Relaxed structures: P-6m2 TaN(10-10) on Immm Nb3B4(001)

5 cells of TaN(10-10) on 4 of Nb3B4(001), with [1-21-6] along [100]; the film is strained by +1.1% and −2.9% in the plane and +0.5% along its normal. The learned potential PET-MAD placed the film on the substrate, for up to three pairs of terminations. DFT then relaxed up to 6 Å on each side of the interface, with the rest of the substrate held and the rest of the film rigid, and the same atoms of each slab alone.

The interface (32 B, 25 N, 24 Nb and 25 Ta atoms), relaxed in r2SCAN+rVV10:
106
Lattice="6.2822 0 0 0 6.5964 0 0 0 38.4" pbc="T T F"
Nb 3.139 1.648 6.654
Nb 6.28 1.648 6.654
Nb 3.139 4.947 6.654
Nb 6.28 4.947 6.654
B 1.569 3.294 7.36
B 4.71 3.294 7.36
B 1.569 6.593 7.36
B 4.71 6.593 7.36
B 3.139 3.296 8.3
B 6.28 3.296 8.3
B 3.139 6.595 8.3
B 6.28 6.595 8.3
Nb 1.568 1.648 9.202
Nb 4.709 1.648 9.202
Nb 1.568 4.946 9.202
Nb 4.709 4.946 9.202
B 3.138 3.297 10.103
B 6.279 3.297 10.103
B 3.138 6.596 10.103
B 6.279 6.596 10.103
B 1.569 0 11.056
B 4.71 0 11.056
B 1.569 3.299 11.056
B 4.71 3.299 11.056
Nb 0 1.649 11.788
Nb 3.141 1.649 11.788
Nb 0 4.947 11.788
Nb 3.141 4.947 11.788
Nb 1.571 0 13.616
Nb 4.712 0 13.616
Nb 1.571 3.298 13.616
Nb 4.712 3.298 13.616
B 0.001 1.648 14.363
B 3.142 1.649 14.357
B 3.143 4.947 14.363
B 0 4.951 14.363
B 1.571 1.649 15.315
B 4.713 1.648 15.315
B 1.571 4.951 15.319
B 4.711 4.953 15.319
Nb 0.002 0.002 16.232
Nb 3.15 3.292 16.235
Nb 6.273 3.313 16.229
Nb 3.147 6.593 16.225
B 1.573 1.643 17.143
B 4.705 1.657 17.137
B 1.587 4.953 17.165
B 4.713 4.954 17.161
B 3.146 1.636 18.019
B 0.002 1.681 18.012
B 0.018 4.933 18.032
B 3.145 4.958 18.035
Nb 1.536 0.023 18.924
Nb 4.848 0.021 18.851
Nb 1.552 3.281 18.857
Nb 4.668 3.305 18.9
N 0.118 0.564 20.748
N 5.1 4.609 20.795
N 3.963 2.066 20.856
N 1.405 3.336 20.906
N 2.613 6.043 20.862
Ta 4.515 0.029 21.648
Ta 2.019 1.365 21.562
Ta 5.795 2.667 21.597
Ta 3.275 3.997 21.595
Ta 0.751 5.29 21.572
N 3.262 0.707 23.31
N 0.766 2.002 23.293
N 4.531 3.334 23.31
N 2.01 4.657 23.304
N 5.792 5.961 23.293
Ta 1.386 0.034 24.153
Ta 5.16 1.357 24.156
Ta 2.644 2.674 24.156
Ta 0.132 3.989 24.155
Ta 3.898 5.309 24.158
N 0.131 0.694 25.857
N 3.901 2.013 25.857
N 1.388 3.333 25.857
N 5.157 4.652 25.857
N 2.644 5.971 25.857
Ta 4.528 0.033 26.711
Ta 2.015 1.352 26.711
Ta 5.784 2.672 26.711
Ta 3.272 3.991 26.711
Ta 0.759 5.31 26.711
N 3.271 0.692 28.398
N 0.758 2.011 28.398
N 4.528 3.33 28.398
N 2.015 4.65 28.398
N 5.784 5.969 28.398
Ta 1.389 0.033 29.253
Ta 5.158 1.352 29.253
Ta 2.645 2.671 29.253
Ta 0.132 3.99 29.253
Ta 3.902 5.31 29.253
N 0.133 0.696 30.938
N 3.903 2.015 30.938
N 1.39 3.335 30.938
N 5.159 4.654 30.938
N 2.646 5.973 30.938
Ta 4.531 0.036 31.795
Ta 2.018 1.355 31.795
Ta 5.787 2.675 31.795
Ta 3.274 3.994 31.795
Ta 0.761 5.313 31.795

The strained slab of P-6m2 TaN(10-10) alone (25 N and 25 Ta atoms), relaxed in r2SCAN+rVV10:
50
Lattice="6.2822 0 0 0 6.5964 0 0 0 24" pbc="T T F"
N 0.142 0.708 6.576
N 3.911 2.027 6.576
N 1.399 3.346 6.576
N 5.168 4.666 6.576
N 2.655 5.985 6.576
Ta 4.54 0.048 7.184
Ta 2.027 1.368 7.184
Ta 5.796 2.687 7.184
Ta 3.283 4.006 7.184
Ta 0.77 5.326 7.184
N 3.283 0.708 8.941
N 0.77 2.027 8.941
N 4.539 3.346 8.941
N 2.026 4.665 8.941
N 5.795 5.985 8.941
Ta 1.398 0.048 9.788
Ta 5.167 1.367 9.788
Ta 2.654 2.687 9.788
Ta 0.142 4.006 9.788
Ta 3.911 5.325 9.788
N 0.142 0.709 11.493
N 3.911 2.028 11.493
N 1.398 3.347 11.493
N 5.168 4.666 11.493
N 2.655 5.986 11.493
Ta 4.538 0.048 12.347
Ta 2.026 1.367 12.347
Ta 5.795 2.686 12.347
Ta 3.282 4.005 12.347
Ta 0.769 5.325 12.347
N 3.282 0.706 14.033
N 0.769 2.026 14.033
N 4.538 3.345 14.033
N 2.025 4.664 14.033
N 5.795 5.983 14.033
Ta 1.399 0.047 14.889
Ta 5.168 1.366 14.889
Ta 2.656 2.686 14.889
Ta 0.143 4.005 14.889
Ta 3.912 5.324 14.889
N 0.144 0.711 16.574
N 3.913 2.03 16.574
N 1.4 3.349 16.574
N 5.17 4.668 16.574
N 2.657 5.988 16.574
Ta 4.541 0.051 17.43
Ta 2.028 1.37 17.43
Ta 5.798 2.689 17.43
Ta 3.285 4.008 17.43
Ta 0.772 5.328 17.43
